Relaxed crystal structures

Ti2VOs3 (P-3m1), relaxed in r2SCAN:
{"group": "P-3m1", "cell": {"a": 4.32, "c": 5.284}, "sites": [["V", "1a", 0, 0, 0], ["Ti", "2d", "1/3", "2/3", 0.3337], ["Os", "1b", 0, 0, 0.5], ["Os", "2d", "1/3", "2/3", 0.8366]]}

Ti2Os3As (P-3m1), relaxed in r2SCAN:
{"group": "P-3m1", "cell": {"a": 4.34, "c": 5.305}, "sites": [["As", "1a", 0, 0, 0], ["Ti", "2d", "1/3", "2/3", 0.3366], ["Os", "1b", 0, 0, 0.5], ["Os", "2d", "1/3", "2/3", 0.8346]]}

Ti12Os18Ge6H (C2/m), no spin, relaxed in r2SCAN:
{"group": "C2/m", "cell": {"a": 7.49, "b": 13.014, "c": 10.617, "beta": 90.51}, "sites": [["Ti", "4i", 0.3308, 0, 0.3384], ["Ti", "4i", 0.3352, 0, 0.8344], ["Ti", "8j", 0.163, 0.1667, 0.1663], ["Ti", "8j", 0.1688, 0.1668, 0.6638], ["Os", "4i", 0.0052, 0, 0.7482], ["Os", "4i", 0.318, 0, 0.0916], ["Os", "4i", 0.335, 0, 0.5858], ["Os", "8j", 0.0033, 0.3336, 0.7507], ["Os", "8j", 0.1657, 0.1668, 0.4157], ["Os", "8j", 0.1705, 0.1653, 0.9157], ["Ge", "2a", 0, 0, 0], ["Ge", "2c", 0, 0, 0.5], ["Ge", "4g", 0, 0.3231, 0], ["Ge", "4h", 0, 0.3333, 0.5], ["H", "2b", 0, 0.5, 0]]}

Ti2Os3Al (P-3m1), relaxed in r2SCAN:
{"group": "P-3m1", "cell": {"a": 4.333, "c": 5.257}, "sites": [["Al", "1a", 0, 0, 0], ["Ti", "2d", "1/3", "2/3", 0.3243], ["Os", "1b", 0, 0, 0.5], ["Os", "2d", "1/3", "2/3", 0.8275]]}

Ti2Os3Si (Cmcm), relaxed in r2SCAN:
{"group": "Cmcm", "cell": {"a": 4.277, "b": 12.863, "c": 6.061}, "sites": [["Ti", "4c", 0, -0.0023, 0.25], ["Si", "4c", 0, 0.3342, 0.25], ["Ti", "4c", 0, 0.6686, 0.25], ["Os", "4b", 0, 0.5, 0], ["Os", "8f", 0, 0.1671, -0.0007]]}

Ti2Os3Si (Cmmm), relaxed in r2SCAN:
{"group": "Cmmm", "cell": {"a": 4.268, "b": 12.806, "c": 3.054}, "sites": [["Si", "2a", 0, 0, 0], ["Ti", "4i", 0, 0.3356, 0], ["Os", "2c", 0.5, 0, 0.5], ["Os", "4j", 0, 0.1634, 0.5]]}

Ti2Os3Si (Cmmm), relaxed in PBEsol:
{"group": "Cmmm", "cell": {"a": 4.248, "b": 12.76, "c": 3.04}, "sites": [["Si", "2a", 0, 0, 0], ["Ti", "4i", 0, 0.3354, 0], ["Os", "2c", 0.5, 0, 0.5], ["Os", "4j", 0, 0.1636, 0.5]]}

Ti2CrOs3 (P-3m1), relaxed in r2SCAN:
{"group": "P-3m1", "cell": {"a": 4.32, "c": 5.29}, "sites": [["Cr", "1a", 0, 0, 0], ["Ti", "2d", "1/3", "2/3", 0.3299], ["Os", "1b", 0, 0, 0.5], ["Os", "2d", "1/3", "2/3", 0.834]]}

Ti2MnOs3 (P-3m1), relaxed in r2SCAN:
{"group": "P-3m1", "cell": {"a": 4.33, "c": 5.279}, "sites": [["Mn", "1a", 0, 0, 0], ["Ti", "2d", "1/3", "2/3", 0.3279], ["Os", "1b", 0, 0, 0.5], ["Os", "2d", "1/3", "2/3", 0.829]]}

Ti2WOs3 (P-3m1), relaxed in r2SCAN:
{"group": "P-3m1", "cell": {"a": 4.375, "c": 5.347}, "sites": [["W", "1a", 0, 0, 0], ["Ti", "2d", "1/3", "2/3", 0.335], ["Os", "1b", 0, 0, 0.5], ["Os", "2d", "1/3", "2/3", 0.8306]]}

Ti2Os3Si (Immm), relaxed in r2SCAN:
{"group": "Immm", "cell": {"a": 18.139, "b": 6.047, "c": 6.077}, "sites": [["Si", "2a", 0, 0, 0], ["Si", "2c", 0.5, 0.5, 0], ["Ti", "2d", 0.5, 0, 0.5], ["Ti", "2b", 0, 0.5, 0.5], ["Si", "4f", 0.1667, 0.5, 0], ["Ti", "4e", 0.1655, 0, 0], ["Ti", "4f", 0.3339, 0.5, 0], ["Ti", "4e", 0.3338, 0, 0], ["Os", "16o", 0.082, 0.2469, 0.2489], ["Os", "8k", 0.25, 0.25, 0.25]]}

Ti2Os3Si (I4/mmm), relaxed in r2SCAN:
{"group": "I4/mmm", "cell": {"a": 4.286, "c": 18.156}, "sites": [["Ti", "2a", 0, 0, 0], ["Ti", "2b", 0, 0, 0.5], ["Si", "4e", 0, 0, 0.1662], ["Ti", "4e", 0, 0, 0.331], ["Os", "8g", 0, 0.5, 0.0849], ["Os", "4d", 0, 0.5, 0.25]]}

Ti2Os3Si (P63/mmc), relaxed in r2SCAN:
{"group": "P6_3/mmc", "cell": {"a": 5.242, "c": 7.528}, "sites": [["Ti", "4f", "1/3", "2/3", 0.0585], ["Si", "2a", 0, 0, 0], ["Os", "6h", 0.8291, 0.6582, 0.25]]}
